Relaxed structures: Fm-3m Cu(100) on Imm2 SrSi6N8(010)

6 cells of Cu(100) on 1 of SrSi6N8(010), with [011] along [001]; the film is strained by +3.9% and −4.8% in the plane and +0.5% along its normal. The learned potential PET-MAD placed the film on the substrate, for up to three pairs of terminations. DFT then relaxed up to 6 Å on each side of the interface, with the rest of the substrate held and the rest of the film rigid, and the same atoms of each slab alone.

The interface (42 Cu, 32 N, 24 Si and 4 Sr atoms), relaxed in r2SCAN+rVV10:
102
Lattice="4.8067 0 0 0 7.8632 0 0 0 43.2" pbc="T T F"
N 2.942 1.517 6.771
N 2.941 6.347 6.769
N 0.566 0.003 6.854
Si 2.269 0.001 7.239
Si 4.491 1.415 7.272
Si 4.492 6.452 7.268
Sr 2.422 3.936 8.406
N 0.28 2.337 8.502
N 0.281 5.532 8.5
Si 2.309 0 9.648
Si 4.748 1.608 10.013
Si 4.749 6.256 10.012
N 0.639 0 10.184
N 3.047 1.431 10.326
N 3.048 6.43 10.325
N 0.65 2.502 11.307
N 0.65 5.361 11.306
N 3.057 3.931 11.429
Si 2.355 2.335 11.647
Si 2.356 5.527 11.647
Si 4.715 3.932 11.953
Sr 0 0 13.13
N 2.671 1.637 13.13
N 2.671 6.226 13.13
Si 4.715 3.932 14.308
Si 2.349 2.332 14.617
Si 2.349 5.532 14.617
N 3.054 3.932 14.832
N 0.646 2.5 14.959
N 0.646 5.363 14.959
N 3.05 1.431 15.936
N 3.05 6.432 15.936
N 0.65 0 16.063
Si 4.753 1.6 16.277
Si 4.753 6.263 16.277
Si 2.312 0 16.587
N 0.268 2.294 17.765
Sr 2.403 3.932 17.765
N 0.268 5.569 17.765
Si 2.312 0 18.942
Si 4.755 1.594 19.248
Si 4.754 6.269 19.248
N 0.651 0 19.462
N 3.052 1.43 19.595
N 3.051 6.433 19.597
N 0.651 2.497 20.561
N 0.65 5.366 20.561
N 3.043 3.932 20.691
Si 2.35 2.323 20.915
Si 2.349 5.54 20.916
Si 4.712 3.931 21.183
N 2.672 1.605 22.401
N 2.67 6.256 22.404
Sr 4.762 0 22.453
Si 4.702 3.929 23.502
Si 2.294 2.3 23.884
Si 2.295 5.559 23.886
N 3.032 3.929 24.006
N 0.611 2.509 24.171
N 0.613 5.346 24.177
Cu 0.646 1.297 25.748
Cu 0.646 6.567 25.748
Cu 3.066 1.24 25.836
Cu 3.065 6.622 25.836
Cu 0.665 3.932 25.974
Cu 3.072 3.932 26.026
Cu 1.832 0 27.605
Cu 4.284 0 27.61
Cu 1.857 2.575 27.671
Cu 4.267 2.568 27.667
Cu 1.857 5.288 27.672
Cu 4.266 5.295 27.668
Cu 3.06 1.28 29.433
Cu 0.657 3.932 29.424
Cu 3.062 3.932 29.424
Cu 3.059 6.583 29.433
Cu 0.657 1.307 29.46
Cu 0.657 6.556 29.46
Cu 1.859 0 31.227
Cu 4.262 0 31.227
Cu 1.859 2.621 31.227
Cu 4.262 2.621 31.227
Cu 1.859 5.242 31.227
Cu 4.262 5.242 31.227
Cu 0.658 1.311 32.991
Cu 3.061 1.311 32.991
Cu 0.658 3.932 32.991
Cu 3.061 3.932 32.991
Cu 0.658 6.553 32.991
Cu 3.061 6.553 32.991
Cu 1.859 2.619 34.775
Cu 4.262 2.619 34.775
Cu 1.859 5.24 34.775
Cu 4.262 5.24 34.775
Cu 1.859 7.862 34.775
Cu 4.262 7.862 34.775
Cu 0.658 1.309 36.502
Cu 3.062 1.309 36.502
Cu 0.658 3.93 36.502
Cu 3.062 3.93 36.502
Cu 0.658 6.551 36.502
Cu 3.062 6.551 36.502

The slab of Imm2 SrSi6N8(010) alone (32 N, 24 Si and 4 Sr atoms), relaxed in r2SCAN+rVV10:
60
Lattice="4.8067 0 0 0 7.8632 0 0 0 30.72" pbc="T T F"
N 2.942 1.517 6.681
N 2.941 6.347 6.679
N 0.566 0.003 6.765
Si 2.269 0.001 7.149
Si 4.491 1.415 7.182
Si 4.492 6.452 7.179
Sr 2.422 3.936 8.317
N 0.28 2.337 8.413
N 0.281 5.532 8.411
Si 2.309 0 9.558
Si 4.748 1.608 9.924
Si 4.749 6.256 9.923
N 0.639 0 10.095
N 3.047 1.431 10.236
N 3.048 6.43 10.236
N 0.65 2.502 11.217
N 0.65 5.361 11.217
N 3.057 3.931 11.339
Si 2.355 2.335 11.557
Si 2.356 5.527 11.557
Si 4.715 3.932 11.864
Sr 0 0 13.041
N 2.671 1.637 13.041
N 2.671 6.226 13.041
Si 4.715 3.932 14.219
Si 2.349 2.332 14.528
Si 2.349 5.532 14.528
N 3.054 3.932 14.743
N 0.646 2.5 14.87
N 0.646 5.363 14.87
N 3.05 1.431 15.846
N 3.05 6.432 15.846
N 0.65 0 15.974
Si 4.753 1.6 16.188
Si 4.753 6.263 16.188
Si 2.312 0 16.498
N 0.268 2.294 17.675
Sr 2.403 3.932 17.675
N 0.268 5.569 17.675
Si 2.312 0 18.853
Si 4.76 1.601 19.166
Si 4.76 6.263 19.166
N 0.654 0 19.377
N 3.053 1.431 19.501
N 3.053 6.432 19.5
N 0.646 2.502 20.484
N 0.646 5.361 20.484
N 3.039 3.932 20.627
Si 2.347 2.32 20.808
Si 2.347 5.544 20.808
Si 4.706 3.932 21.174
N 2.676 1.59 22.312
N 2.676 6.274 22.312
Sr 0.031 0 22.434
Si 2.088 2.514 23.552
Si 4.673 3.932 23.559
Si 2.088 5.35 23.552
N 2.969 3.932 23.948
N 0.533 2.418 24.037
N 0.533 5.445 24.036

The strained slab of Fm-3m Cu(100) alone (42 Cu atoms), relaxed in r2SCAN+rVV10:
42
Lattice="4.8067 0 0 0 7.8632 0 0 0 24" pbc="T T F"
Cu 0.657 1.309 6.714
Cu 3.06 1.306 6.714
Cu 0.658 3.931 6.714
Cu 3.062 3.929 6.714
Cu 0.657 6.554 6.714
Cu 3.061 6.553 6.714
Cu 1.859 2.619 8.432
Cu 4.262 2.619 8.432
Cu 1.859 5.242 8.432
Cu 4.263 5.242 8.432
Cu 1.859 7.862 8.434
Cu 4.262 7.862 8.434
Cu 0.657 1.31 10.217
Cu 3.06 1.31 10.217
Cu 0.657 3.931 10.216
Cu 3.061 3.931 10.216
Cu 0.657 6.551 10.217
Cu 3.06 6.551 10.217
Cu 1.859 2.62 12.002
Cu 4.262 2.62 12.002
Cu 1.859 5.241 12.002
Cu 4.262 5.241 12.002
Cu 1.859 7.862 12.002
Cu 4.262 7.862 12.002
Cu 0.657 1.31 13.765
Cu 3.061 1.31 13.765
Cu 0.657 3.931 13.765
Cu 3.061 3.931 13.765
Cu 0.657 6.552 13.765
Cu 3.061 6.552 13.765
Cu 1.859 2.619 15.549
Cu 4.262 2.619 15.549
Cu 1.859 5.239 15.549
Cu 4.262 5.239 15.549
Cu 1.859 7.861 15.549
Cu 4.262 7.861 15.549
Cu 0.658 1.308 17.276
Cu 3.062 1.308 17.276
Cu 0.658 3.929 17.276
Cu 3.062 3.929 17.276
Cu 0.658 6.55 17.276
Cu 3.062 6.55 17.276
